Relaxed structures from a DFT study of these cases:
- a 2-atom Au cluster on θ-TaN(0001), with a full layer of NH in the places of the next N
- a single Au adatom on θ-TaN(0001), with a full layer of NH in the places of the next N
- a 3-atom Au cluster on θ-TaN(0001), with a full layer of NH in the places of the next N
- a 4-atom Au cluster on θ-TaN(0001), with a full layer of NH in the places of the next N
- a 5-atom Au cluster on θ-TaN(0001), with a full layer of NH in the places of the next N
- a 6-atom Au cluster on θ-TaN(0001), with a full layer of NH in the places of the next N

They can include metastable forms and reference structures, such as a clean host or a free molecule. Learned potentials proposed many of the starting structures, and made any amorphous part.

A slab (Au3H12N48Ta48, net moment 0.6 μB), relaxed in r2SCAN+rVV10 with the first 36 atoms held:
111
Lattice="10.1499 0 0 -5.0749 8.79 0 0 0 29.4" pbc="T T F"
Ta 0 0 2
Ta 5.075 0 2
Ta 2.537 1.465 2
Ta 7.612 1.465 2
Ta 0 2.93 2
Ta 5.075 2.93 2
Ta -2.538 4.395 2
Ta 2.537 4.395 2
Ta 0 5.86 2
Ta 5.075 5.86 2
Ta -2.538 7.325 2
Ta 2.537 7.325 2
N 3.383 0 3.44
N 8.458 0 3.44
N 0.846 1.465 3.44
N 5.921 1.465 3.44
N -1.692 2.93 3.44
N 3.383 2.93 3.44
N 0.846 4.395 3.44
N 5.921 4.395 3.44
N -1.692 5.86 3.44
N 3.383 5.86 3.44
N -4.229 7.325 3.44
N 0.846 7.325 3.44
Ta 0 0 4.88
Ta 5.075 0 4.88
Ta 2.537 1.465 4.88
Ta 7.612 1.465 4.88
Ta 0 2.93 4.88
Ta 5.075 2.93 4.88
Ta -2.538 4.395 4.88
Ta 2.537 4.395 4.88
Ta 0 5.86 4.88
Ta 5.075 5.86 4.88
Ta -2.538 7.325 4.88
Ta 2.537 7.325 4.88
N 3.383 0.001 6.316
N 8.458 -0.001 6.317
N 0.845 1.466 6.316
N 5.921 1.464 6.316
N -1.692 2.929 6.315
N 3.383 2.93 6.317
N 0.845 4.395 6.316
N 5.921 4.395 6.315
N -1.692 5.861 6.316
N 3.383 5.86 6.315
N -4.229 7.326 6.316
N 0.846 7.324 6.317
Ta 0 0.003 7.767
Ta 2.536 1.466 7.769
Ta 7.613 1.464 7.77
Ta -0.003 2.932 7.772
Ta 5.076 2.929 7.764
Ta -2.535 4.395 7.768
Ta 2.534 4.395 7.769
Ta -0.002 5.859 7.771
Ta 5.077 5.861 7.765
Ta -2.536 7.326 7.771
Ta 2.536 7.324 7.768
Ta 0 8.787 7.771
N 3.386 0.002 9.18
N 8.454 0.003 9.168
N 0.845 1.47 9.173
N 5.924 1.457 9.174
N 3.379 2.934 9.165
N 8.457 2.925 9.177
N 0.846 4.391 9.177
N 5.92 4.401 9.163
N -1.696 5.862 9.174
N 3.388 5.854 9.172
N -4.226 7.321 9.169
N 0.843 7.329 9.173
Ta 0.001 0.023 10.633
Ta 2.522 1.485 10.642
Ta -0.011 2.937 10.647
Ta 5.079 2.932 10.623
Ta -2.523 4.411 10.639
Ta 2.531 4.378 10.643
Ta -0.029 5.853 10.644
Ta 5.102 5.857 10.634
Ta -2.529 7.322 10.647
Ta 2.526 7.329 10.634
Ta 0.01 8.766 10.65
Ta 7.623 1.437 10.654
N 3.415 2.925 11.843
N 5.917 4.37 11.837
N 3.396 5.858 11.839
N 5.9 7.34 11.85
N 3.379 0.031 11.867
N 0.848 1.46 11.863
N 5.908 1.477 11.852
N 8.432 2.927 11.871
N 0.856 4.408 11.869
N -1.701 5.865 11.87
N 0.861 7.299 11.863
N 3.402 8.749 11.852
H 3.381 0.093 12.88
H 0.872 1.384 12.873
H 5.819 1.614 12.87
H 3.547 2.915 12.864
H 8.36 2.934 12.882
H 5.804 4.345 12.859
H 0.929 4.428 12.88
H -1.739 5.855 12.882
H 3.468 5.877 12.863
H 0.933 7.31 12.874
H 5.768 7.317 12.869
H 3.461 8.622 12.868
Au 4.612 4.929 14.839
Au 4.822 2.401 14.882
Au 4.393 7.456 14.888

A slab (Au3H12N48Ta48), relaxed in RPBE with the first 36 atoms held:
111
Lattice="10.1499 0 0 -5.0749 8.79 0 0 0 29.4" pbc="T T F"
Ta 0 0 2
Ta 5.075 0 2
Ta 2.537 1.465 2
Ta 7.612 1.465 2
Ta 0 2.93 2
Ta 5.075 2.93 2
Ta -2.538 4.395 2
Ta 2.537 4.395 2
Ta 0 5.86 2
Ta 5.075 5.86 2
Ta -2.538 7.325 2
Ta 2.537 7.325 2
N 3.383 0 3.44
N 8.458 0 3.44
N 0.846 1.465 3.44
N 5.921 1.465 3.44
N -1.692 2.93 3.44
N 3.383 2.93 3.44
N 0.846 4.395 3.44
N 5.921 4.395 3.44
N -1.692 5.86 3.44
N 3.383 5.86 3.44
N -4.229 7.325 3.44
N 0.846 7.325 3.44
Ta 0 0 4.88
Ta 5.075 0 4.88
Ta 2.537 1.465 4.88
Ta 7.612 1.465 4.88
Ta 0 2.93 4.88
Ta 5.075 2.93 4.88
Ta -2.538 4.395 4.88
Ta 2.537 4.395 4.88
Ta 0 5.86 4.88
Ta 5.075 5.86 4.88
Ta -2.538 7.325 4.88
Ta 2.537 7.325 4.88
N 3.383 0.001 6.336
N 8.458 -0.001 6.336
N 0.845 1.466 6.336
N 5.921 1.464 6.335
N -1.691 2.929 6.336
N 3.382 2.93 6.335
N 0.845 4.395 6.337
N 5.922 4.395 6.334
N -1.691 5.86 6.336
N 3.382 5.86 6.335
N -4.229 7.326 6.335
N 0.845 7.324 6.336
Ta -0.001 0.001 7.814
Ta 2.536 1.466 7.815
Ta 7.613 1.464 7.814
Ta -0.001 2.931 7.816
Ta 5.075 2.929 7.81
Ta -2.536 4.395 7.813
Ta 2.536 4.395 7.815
Ta 0 5.859 7.816
Ta 5.075 5.861 7.81
Ta -2.537 7.326 7.814
Ta 2.536 7.324 7.815
Ta -0.001 8.789 7.814
N 3.383 0.002 9.241
N 0.846 1.465 9.24
N 5.92 1.465 9.235
N 3.385 2.931 9.237
N 8.455 2.928 9.241
N 0.847 4.395 9.241
N 5.92 4.395 9.231
N -1.695 5.862 9.24
N 3.385 5.859 9.238
N -4.229 7.325 9.234
N 0.846 7.325 9.24
N 3.382 8.788 9.24
Ta 0.001 0.001 10.727
Ta 2.534 1.471 10.729
Ta 7.61 1.46 10.731
Ta -0.002 2.932 10.732
Ta 5.08 2.929 10.715
Ta -2.536 4.395 10.725
Ta 2.535 4.395 10.731
Ta -0.002 5.857 10.731
Ta 5.08 5.862 10.716
Ta -2.54 7.33 10.73
Ta 2.534 7.319 10.729
Ta 0.001 8.789 10.728
N 3.385 0.007 11.977
N 0.843 1.466 11.979
N 5.916 1.464 11.965
N 3.39 2.932 11.971
N 8.457 2.928 11.978
N 0.844 4.395 11.982
N 5.92 4.395 11.952
N -1.693 5.862 11.978
N 3.39 5.858 11.971
N 0.843 7.323 11.979
N 5.917 7.327 11.963
N 3.385 8.782 11.977
H 3.396 0.022 12.996
H 0.851 1.437 12.997
H 5.854 1.534 12.998
H 3.486 2.923 12.989
H 8.411 2.927 12.996
H 0.865 4.394 13
H 5.856 4.399 12.987
H -1.74 5.866 12.996
H 3.481 5.863 12.989
H 5.864 7.271 12.998
H 0.85 7.351 12.996
H 3.403 8.764 12.996
Au 5.302 4.476 15.325
Au 5.24 1.885 15.376
Au 5.374 7.066 15.392

A slab (Au3H12N48Ta48, net moment 1.6 μB), relaxed in r2SCAN+rVV10 with the first 36 atoms held:
111
Lattice="10.1499 0 0 -5.0749 8.79 0 0 0 29.4" pbc="T T F"
Ta 0 0 2
Ta 5.075 0 2
Ta 2.537 1.465 2
Ta 7.612 1.465 2
Ta 0 2.93 2
Ta 5.075 2.93 2
Ta -2.538 4.395 2
Ta 2.537 4.395 2
Ta 0 5.86 2
Ta 5.075 5.86 2
Ta -2.538 7.325 2
Ta 2.537 7.325 2
N 3.383 0 3.44
N 8.458 0 3.44
N 0.846 1.465 3.44
N 5.921 1.465 3.44
N -1.692 2.93 3.44
N 3.383 2.93 3.44
N 0.846 4.395 3.44
N 5.921 4.395 3.44
N -1.692 5.86 3.44
N 3.383 5.86 3.44
N -4.229 7.325 3.44
N 0.846 7.325 3.44
Ta 0 0 4.88
Ta 5.075 0 4.88
Ta 2.537 1.465 4.88
Ta 7.612 1.465 4.88
Ta 0 2.93 4.88
Ta 5.075 2.93 4.88
Ta -2.538 4.395 4.88
Ta 2.537 4.395 4.88
Ta 0 5.86 4.88
Ta 5.075 5.86 4.88
Ta -2.538 7.325 4.88
Ta 2.537 7.325 4.88
N 3.382 0 6.315
N 8.458 0 6.314
N 0.846 1.465 6.315
N 5.92 1.464 6.314
N -1.691 2.929 6.313
N 3.383 2.93 6.316
N 0.846 4.396 6.314
N 5.92 4.396 6.315
N -1.692 5.861 6.315
N 3.384 5.86 6.315
N -4.229 7.324 6.316
N 0.845 7.325 6.314
Ta 5.073 0 7.769
Ta 10.148 0 7.767
Ta 2.537 1.464 7.77
Ta 7.61 1.468 7.768
Ta 0.001 2.931 7.768
Ta 5.076 2.93 7.771
Ta 2.541 4.395 7.769
Ta 7.611 4.394 7.768
Ta 0.001 5.86 7.769
Ta 5.076 5.858 7.776
Ta -2.539 7.322 7.769
Ta 2.538 7.327 7.765
N 8.458 0.005 9.159
N 0.842 1.47 9.17
N 5.917 1.467 9.176
N -1.69 2.934 9.172
N 3.385 2.93 9.172
N 0.851 4.393 9.172
N 5.919 4.4 9.185
N -1.691 5.857 9.172
N 3.402 5.863 9.181
N 0.841 7.329 9.168
N 5.908 7.309 9.186
N -1.693 8.783 9.174
Ta 10.122 0.009 10.63
Ta 2.542 1.469 10.64
Ta 7.606 1.483 10.649
Ta 0.003 2.936 10.637
Ta 5.07 2.927 10.643
Ta -2.525 4.404 10.626
Ta 2.56 4.382 10.636
Ta -0.011 5.857 10.641
Ta -2.537 7.3 10.64
Ta 2.545 7.352 10.62
Ta -0.011 8.785 10.641
Ta 5.087 5.855 10.676
N 3.304 5.877 11.849
N 3.369 -0.001 11.867
N 5.917 1.449 11.872
N 0.85 1.457 11.862
N -1.684 2.931 11.88
N 3.368 2.914 11.863
N 0.857 4.406 11.865
N -1.682 5.859 11.868
N 0.855 7.315 11.86
N -4.21 7.392 11.864
N 3.378 8.789 11.859
N 5.913 4.318 11.997
H 6.651 3.887 12.577
H 3.349 -0.001 12.88
H 0.847 1.414 12.875
H 5.917 1.435 12.885
H -1.596 2.881 12.889
H 3.378 2.948 12.876
H 0.89 4.427 12.877
H -1.693 5.883 12.881
H 3.143 5.973 12.851
H 0.906 7.312 12.872
H -4.215 7.511 12.875
H 3.42 8.687 12.893
Au 5.262 5.223 13.806
Au 4.029 7.442 14.766
Au 4.941 5.511 16.33

A slab (Au3H12N48Ta48), relaxed in RPBE with the first 36 atoms held:
111
Lattice="10.1499 0 0 -5.0749 8.79 0 0 0 29.4" pbc="T T F"
Ta 0 0 2
Ta 5.075 0 2
Ta 2.537 1.465 2
Ta 7.612 1.465 2
Ta 0 2.93 2
Ta 5.075 2.93 2
Ta -2.538 4.395 2
Ta 2.537 4.395 2
Ta 0 5.86 2
Ta 5.075 5.86 2
Ta -2.538 7.325 2
Ta 2.537 7.325 2
N 3.383 0 3.44
N 8.458 0 3.44
N 0.846 1.465 3.44
N 5.921 1.465 3.44
N -1.692 2.93 3.44
N 3.383 2.93 3.44
N 0.846 4.395 3.44
N 5.921 4.395 3.44
N -1.692 5.86 3.44
N 3.383 5.86 3.44
N -4.229 7.325 3.44
N 0.846 7.325 3.44
Ta 0 0 4.88
Ta 5.075 0 4.88
Ta 2.537 1.465 4.88
Ta 7.612 1.465 4.88
Ta 0 2.93 4.88
Ta 5.075 2.93 4.88
Ta -2.538 4.395 4.88
Ta 2.537 4.395 4.88
Ta 0 5.86 4.88
Ta 5.075 5.86 4.88
Ta -2.538 7.325 4.88
Ta 2.537 7.325 4.88
N 3.383 -0.001 6.335
N 8.458 0.001 6.336
N 0.845 1.465 6.335
N 5.921 1.465 6.336
N -1.692 2.93 6.334
N 3.383 2.93 6.336
N 0.846 4.395 6.335
N 5.92 4.395 6.337
N -1.692 5.861 6.336
N 3.384 5.86 6.337
N -4.23 7.324 6.338
N 0.846 7.326 6.335
Ta 5.074 -0.001 7.813
Ta 10.148 0 7.815
Ta 2.537 1.463 7.813
Ta 7.611 1.467 7.812
Ta 0.001 2.931 7.811
Ta 5.075 2.93 7.816
Ta 2.541 4.395 7.814
Ta 7.611 4.395 7.811
Ta 0.002 5.86 7.812
Ta 5.075 5.859 7.823
Ta -2.539 7.323 7.814
Ta 2.539 7.326 7.814
N 8.454 0.009 9.239
N 0.844 1.466 9.237
N 5.918 1.469 9.241
N -1.692 2.936 9.236
N 3.386 2.928 9.238
N 0.854 4.396 9.238
N 5.919 4.401 9.249
N -1.69 5.856 9.239
N 3.397 5.862 9.249
N 0.847 7.324 9.237
N -1.696 8.783 9.239
N 5.911 7.313 9.256
Ta 10.14 0.006 10.724
Ta 2.533 1.458 10.724
Ta 7.604 1.483 10.729
Ta 0.002 2.936 10.72
Ta 5.07 2.924 10.735
Ta -2.525 4.407 10.713
Ta 2.551 4.39 10.724
Ta 0.006 5.859 10.725
Ta -2.541 7.314 10.726
Ta 2.542 7.34 10.716
Ta -0.003 8.786 10.725
Ta 5.091 5.852 10.769
N 3.385 0.001 11.98
N 8.454 0.005 11.978
N 0.843 1.471 11.977
N 5.919 1.45 11.983
N -1.687 2.932 11.992
N 3.363 2.913 11.975
N 0.845 4.395 11.978
N -1.681 5.862 11.982
N 3.318 5.869 11.979
N 0.846 7.326 11.976
N -4.214 7.371 11.988
N 5.883 4.33 12.13
H 6.728 3.978 12.634
H 3.383 0.003 12.997
H 0.852 1.47 12.994
H 5.905 1.455 13.002
H -1.598 2.897 13.007
H 3.377 2.934 12.994
H 0.86 4.396 12.996
H -1.677 5.87 13
H 3.183 5.929 12.99
H 0.857 7.329 12.994
H -4.204 7.427 13.005
H 3.373 8.773 12.997
Au 5.225 5.061 14.048
Au 4.141 6.467 16.015
Au 5.637 4.21 16.534

A slab (Au4H12N48Ta48), relaxed in PBEsol with the first 36 atoms held:
112
Lattice="10.1499 0 0 -5.0749 8.79 0 0 0 29.4" pbc="T T F"
Ta 0 0 2
Ta 5.075 0 2
Ta 2.537 1.465 2
Ta 7.612 1.465 2
Ta 0 2.93 2
Ta 5.075 2.93 2
Ta -2.538 4.395 2
Ta 2.537 4.395 2
Ta 0 5.86 2
Ta 5.075 5.86 2
Ta -2.538 7.325 2
Ta 2.537 7.325 2
N 3.383 0 3.44
N 8.458 0 3.44
N 0.846 1.465 3.44
N 5.921 1.465 3.44
N -1.692 2.93 3.44
N 3.383 2.93 3.44
N 0.846 4.395 3.44
N 5.921 4.395 3.44
N -1.692 5.86 3.44
N 3.383 5.86 3.44
N -4.229 7.325 3.44
N 0.846 7.325 3.44
Ta 0 0 4.88
Ta 5.075 0 4.88
Ta 2.537 1.465 4.88
Ta 7.612 1.465 4.88
Ta 0 2.93 4.88
Ta 5.075 2.93 4.88
Ta -2.538 4.395 4.88
Ta 2.537 4.395 4.88
Ta 0 5.86 4.88
Ta 5.075 5.86 4.88
Ta -2.538 7.325 4.88
Ta 2.537 7.325 4.88
N 3.384 0.002 6.308
N 8.457 0 6.309
N 0.846 1.464 6.308
N 5.92 1.466 6.31
N 3.384 2.931 6.309
N 8.458 2.928 6.307
N 0.847 4.394 6.307
N 5.918 4.395 6.308
N -1.692 5.86 6.306
N 3.382 5.861 6.309
N 0.847 7.327 6.308
N 5.918 7.325 6.307
Ta 5.076 0.002 7.759
Ta 2.538 1.466 7.758
Ta 7.612 1.464 7.76
Ta 0.001 2.928 7.756
Ta 5.074 2.931 7.761
Ta 2.538 4.395 7.76
Ta 7.611 4.393 7.753
Ta 0.002 5.86 7.753
Ta 5.073 5.86 7.758
Ta -2.538 7.326 7.752
Ta 2.537 7.326 7.76
Ta 5.074 8.789 7.758
N -1.692 5.859 9.143
N 8.458 0.001 9.161
N 0.847 1.462 9.154
N 5.922 1.467 9.161
N -1.69 2.93 9.151
N 3.382 2.93 9.161
N 0.845 4.394 9.151
N 5.922 4.397 9.152
N 3.381 5.86 9.16
N -4.229 7.324 9.151
N 0.843 7.324 9.152
N -1.691 8.789 9.151
Ta 5.075 0 10.624
Ta 2.539 1.462 10.62
Ta 7.613 1.467 10.62
Ta 0.002 2.926 10.606
Ta 5.077 2.934 10.627
Ta 2.535 4.395 10.62
Ta 7.611 4.392 10.6
Ta 0.003 5.859 10.599
Ta 5.074 5.86 10.623
Ta -2.538 7.326 10.594
Ta 2.532 7.325 10.626
Ta -5.073 8.787 10.619
N 8.46 0.002 11.846
N 0.845 1.465 11.837
N 5.921 1.47 11.845
N -1.689 2.937 11.827
N 3.381 2.93 11.846
N 0.839 4.396 11.828
N 5.921 4.403 11.842
N -1.691 5.859 11.798
N 3.378 5.863 11.844
N -4.226 7.322 11.832
N 0.839 7.329 11.842
N -1.691 8.786 11.832
H -1.7 5.878 12.834
H 8.469 0.007 12.867
H 0.83 1.492 12.861
H 5.917 1.466 12.867
H 3.373 2.924 12.867
H -1.642 3.035 12.858
H 0.731 4.406 12.858
H 6.026 4.454 12.879
H 3.384 5.864 12.866
H -4.113 7.306 12.865
H 0.743 7.263 12.878
H -1.734 8.68 12.865
Au -0.447 6.399 14.85
Au -0.5 3.757 14.937
Au -2.8 5.056 14.853
Au -2.75 7.698 14.862

A slab (Au4H12N48Ta48), relaxed in PBEsol with the first 36 atoms held:
112
Lattice="10.1499 0 0 -5.0749 8.79 0 0 0 29.4" pbc="T T F"
Ta 0 0 2
Ta 5.075 0 2
Ta 2.537 1.465 2
Ta 7.612 1.465 2
Ta 0 2.93 2
Ta 5.075 2.93 2
Ta -2.538 4.395 2
Ta 2.537 4.395 2
Ta 0 5.86 2
Ta 5.075 5.86 2
Ta -2.538 7.325 2
Ta 2.537 7.325 2
N 3.383 0 3.44
N 8.458 0 3.44
N 0.846 1.465 3.44
N 5.921 1.465 3.44
N -1.692 2.93 3.44
N 3.383 2.93 3.44
N 0.846 4.395 3.44
N 5.921 4.395 3.44
N -1.692 5.86 3.44
N 3.383 5.86 3.44
N -4.229 7.325 3.44
N 0.846 7.325 3.44
Ta 0 0 4.88
Ta 5.075 0 4.88
Ta 2.537 1.465 4.88
Ta 7.612 1.465 4.88
Ta 0 2.93 4.88
Ta 5.075 2.93 4.88
Ta -2.538 4.395 4.88
Ta 2.537 4.395 4.88
Ta 0 5.86 4.88
Ta 5.075 5.86 4.88
Ta -2.538 7.325 4.88
Ta 2.537 7.325 4.88
N 3.384 0.001 6.31
N 8.459 -0.001 6.311
N 0.846 1.464 6.31
N 5.921 1.464 6.308
N -1.691 2.929 6.309
N 3.381 2.93 6.308
N 0.845 4.395 6.308
N 5.92 4.396 6.306
N -1.691 5.861 6.307
N 3.382 5.861 6.309
N -4.229 7.326 6.308
N 0.847 7.326 6.309
Ta 0 0.001 7.761
Ta 5.076 0 7.759
Ta 2.537 1.464 7.76
Ta 7.613 1.464 7.759
Ta 0 2.929 7.758
Ta 5.074 2.929 7.753
Ta -2.537 4.395 7.753
Ta 2.536 4.395 7.758
Ta 0.001 5.861 7.756
Ta 5.074 5.862 7.754
Ta -2.538 7.327 7.758
Ta 2.538 7.326 7.761
N 5.921 1.467 9.149
N 5.92 4.395 9.146
N 3.384 0.001 9.158
N 8.457 -0.001 9.162
N 0.848 1.465 9.161
N 3.383 2.931 9.155
N 8.456 2.932 9.152
N 0.844 4.396 9.153
N -1.693 5.859 9.151
N 3.381 5.857 9.155
N -4.228 7.324 9.155
N 0.846 7.324 9.157
Ta 5.077 0.006 10.62
Ta 2.539 1.463 10.62
Ta 7.612 1.468 10.627
Ta 0.002 2.931 10.614
Ta 5.075 2.926 10.6
Ta 2.533 4.394 10.621
Ta 7.61 4.394 10.601
Ta -0.002 5.863 10.606
Ta 5.068 5.859 10.601
Ta -2.539 7.324 10.619
Ta 2.537 7.325 10.629
Ta -5.073 8.787 10.622
N 0.845 1.464 11.843
N 5.925 1.458 11.832
N -1.685 2.934 11.833
N 3.387 2.934 11.835
N 0.834 4.394 11.835
N 5.917 4.4 11.804
N -1.692 5.856 11.825
N 3.384 5.858 11.842
N 0.841 7.321 11.842
N 5.919 7.317 11.838
N -1.685 8.786 11.844
N 3.39 8.787 11.849
H 5.924 4.407 12.841
H 8.448 0.013 12.87
H 0.834 1.496 12.864
H 5.887 1.544 12.891
H -1.7 3.014 12.861
H 3.48 2.969 12.861
H 0.73 4.413 12.863
H -1.649 5.762 12.859
H 3.47 5.793 12.876
H 5.918 7.247 12.859
H 0.805 7.29 12.864
H -1.665 8.773 12.866
Au 5.258 2.342 14.758
Au 7.049 4.272 14.942
Au -0.674 4.927 14.929
Au 4.466 4.851 14.913

A slab (Au4H12N48Ta48), relaxed in PBEsol with the first 36 atoms held:
112
Lattice="10.1499 0 0 -5.0749 8.79 0 0 0 29.4" pbc="T T F"
Ta 0 0 2
Ta 5.075 0 2
Ta 2.537 1.465 2
Ta 7.612 1.465 2
Ta 0 2.93 2
Ta 5.075 2.93 2
Ta -2.538 4.395 2
Ta 2.537 4.395 2
Ta 0 5.86 2
Ta 5.075 5.86 2
Ta -2.538 7.325 2
Ta 2.537 7.325 2
N 3.383 0 3.44
N 8.458 0 3.44
N 0.846 1.465 3.44
N 5.921 1.465 3.44
N -1.692 2.93 3.44
N 3.383 2.93 3.44
N 0.846 4.395 3.44
N 5.921 4.395 3.44
N -1.692 5.86 3.44
N 3.383 5.86 3.44
N -4.229 7.325 3.44
N 0.846 7.325 3.44
Ta 0 0 4.88
Ta 5.075 0 4.88
Ta 2.537 1.465 4.88
Ta 7.612 1.465 4.88
Ta 0 2.93 4.88
Ta 5.075 2.93 4.88
Ta -2.538 4.395 4.88
Ta 2.537 4.395 4.88
Ta 0 5.86 4.88
Ta 5.075 5.86 4.88
Ta -2.538 7.325 4.88
Ta 2.537 7.325 4.88
N 3.382 0 6.309
N 8.459 0.001 6.307
N 0.846 1.465 6.309
N 5.92 1.465 6.309
N -1.691 2.931 6.308
N 3.384 2.929 6.309
N 0.846 4.395 6.308
N 5.92 4.394 6.309
N -1.692 5.861 6.308
N 3.384 5.859 6.308
N -4.229 7.325 6.31
N 0.844 7.325 6.307
Ta -0.001 0.001 7.759
Ta 5.072 -0.001 7.758
Ta 2.537 1.464 7.759
Ta 7.611 1.467 7.756
Ta 0.002 2.931 7.758
Ta 5.075 2.929 7.761
Ta -2.539 4.396 7.755
Ta 2.54 4.393 7.757
Ta 0 5.859 7.756
Ta 5.076 5.859 7.761
Ta -2.54 7.324 7.759
Ta 2.538 7.326 7.753
N 0.845 7.324 9.149
N 8.454 0.006 9.151
N 0.843 1.467 9.157
N 5.918 1.466 9.161
N -1.691 2.935 9.156
N 3.389 2.929 9.157
N 0.853 4.398 9.156
N 5.919 4.393 9.16
N -1.691 5.858 9.157
N 3.39 5.86 9.152
N 5.913 7.32 9.165
N -1.695 8.784 9.158
Ta 10.142 0.005 10.619
Ta 2.534 1.459 10.613
Ta 7.61 1.477 10.613
Ta 0.001 2.939 10.614
Ta 5.083 2.923 10.627
Ta -2.529 4.399 10.602
Ta 2.552 4.391 10.612
Ta -0.001 5.859 10.614
Ta 5.084 5.856 10.628
Ta -2.548 7.317 10.618
Ta 2.54 7.329 10.594
Ta -0.006 8.783 10.615
N 5.924 1.447 11.846
N 0.843 1.47 11.84
N -1.689 2.934 11.848
N 3.364 2.913 11.835
N 0.851 4.4 11.839
N -1.69 5.861 11.848
N 3.355 5.874 11.822
N 0.849 7.327 11.828
N 5.914 7.334 11.848
N -1.695 8.789 11.841
N 3.376 8.788 11.828
N 5.864 4.384 11.982
H 6.803 4.346 12.49
H 3.398 0.002 12.861
H 5.934 1.442 12.87
H 0.84 1.456 12.86
H -1.653 2.879 12.868
H 3.377 2.951 12.86
H 0.889 4.43 12.859
H -1.639 5.892 12.868
H 3.302 5.943 12.856
H 5.869 7.308 12.869
H 0.979 7.367 12.859
H 3.272 8.698 12.859
Au 5.124 4.43 13.941
Au 2.076 8.122 14.804
Au 3.427 6.054 15.29
Au 4.536 3.994 16.393

A slab (Au4H12N48Ta48), relaxed in PBEsol with the first 36 atoms held:
112
Lattice="10.1499 0 0 -5.0749 8.79 0 0 0 29.4" pbc="T T F"
Ta 0 0 2
Ta 5.075 0 2
Ta 2.537 1.465 2
Ta 7.612 1.465 2
Ta 0 2.93 2
Ta 5.075 2.93 2
Ta -2.538 4.395 2
Ta 2.537 4.395 2
Ta 0 5.86 2
Ta 5.075 5.86 2
Ta -2.538 7.325 2
Ta 2.537 7.325 2
N 3.383 0 3.44
N 8.458 0 3.44
N 0.846 1.465 3.44
N 5.921 1.465 3.44
N -1.692 2.93 3.44
N 3.383 2.93 3.44
N 0.846 4.395 3.44
N 5.921 4.395 3.44
N -1.692 5.86 3.44
N 3.383 5.86 3.44
N -4.229 7.325 3.44
N 0.846 7.325 3.44
Ta 0 0 4.88
Ta 5.075 0 4.88
Ta 2.537 1.465 4.88
Ta 7.612 1.465 4.88
Ta 0 2.93 4.88
Ta 5.075 2.93 4.88
Ta -2.538 4.395 4.88
Ta 2.537 4.395 4.88
Ta 0 5.86 4.88
Ta 5.075 5.86 4.88
Ta -2.538 7.325 4.88
Ta 2.537 7.325 4.88
N 8.458 0 6.309
N 0.845 1.465 6.309
N 5.921 1.464 6.308
N 3.384 2.93 6.307
N 8.457 2.93 6.309
N 0.844 4.396 6.307
N 5.921 4.395 6.308
N -1.693 5.86 6.31
N 3.383 5.862 6.307
N -4.229 7.326 6.309
N 0.846 7.325 6.309
N -1.691 8.788 6.309
Ta -0.001 0 7.76
Ta 2.537 1.461 7.755
Ta 7.612 1.466 7.759
Ta -0.003 2.931 7.756
Ta 5.075 2.928 7.755
Ta -2.538 4.397 7.758
Ta 2.538 4.395 7.752
Ta 0 5.861 7.759
Ta 5.076 5.862 7.755
Ta -2.538 7.324 7.763
Ta 2.539 7.327 7.758
Ta 0.001 8.788 7.758
N 3.38 2.924 9.149
N 8.463 0.001 9.162
N 0.845 1.464 9.153
N 5.918 1.465 9.155
N -1.696 2.936 9.157
N 0.848 4.395 9.15
N 5.915 4.396 9.157
N -1.694 5.868 9.168
N 3.388 5.858 9.152
N -4.228 7.327 9.161
N 0.854 7.321 9.159
N -1.696 8.782 9.158
Ta -0.003 0.008 10.625
Ta 2.533 1.453 10.605
Ta 7.608 1.469 10.617
Ta -0.007 2.935 10.61
Ta 5.069 2.929 10.613
Ta 2.546 4.395 10.594
Ta 7.603 4.402 10.617
Ta 0.006 5.857 10.621
Ta 5.078 5.851 10.601
Ta -2.548 7.313 10.633
Ta 2.554 7.327 10.62
Ta 0.008 8.78 10.61
N 3.411 0.018 11.828
N 8.453 0.008 11.848
N 0.85 1.495 11.832
N 5.918 1.463 11.838
N 3.377 2.929 11.822
N 8.456 2.929 11.839
N 0.855 4.388 11.827
N 5.913 4.391 11.844
N -1.682 5.849 11.848
N 3.385 5.855 11.849
N 0.851 7.321 11.843
N -4.235 7.389 11.984
H 5.247 6.727 12.485
H 8.484 0.009 12.869
H 3.403 0.091 12.854
H 0.925 1.523 12.861
H 5.891 1.464 12.859
H -1.649 2.933 12.859
H 3.27 2.961 12.852
H 0.948 4.302 12.86
H 5.897 4.369 12.866
H 3.293 5.72 12.864
H -1.689 5.864 12.87
H 0.839 7.318 12.864
Au -3.597 7.837 13.928
Au 2.117 3.86 14.821
Au 2.075 1.373 15.207
Au -2.841 7.86 16.369
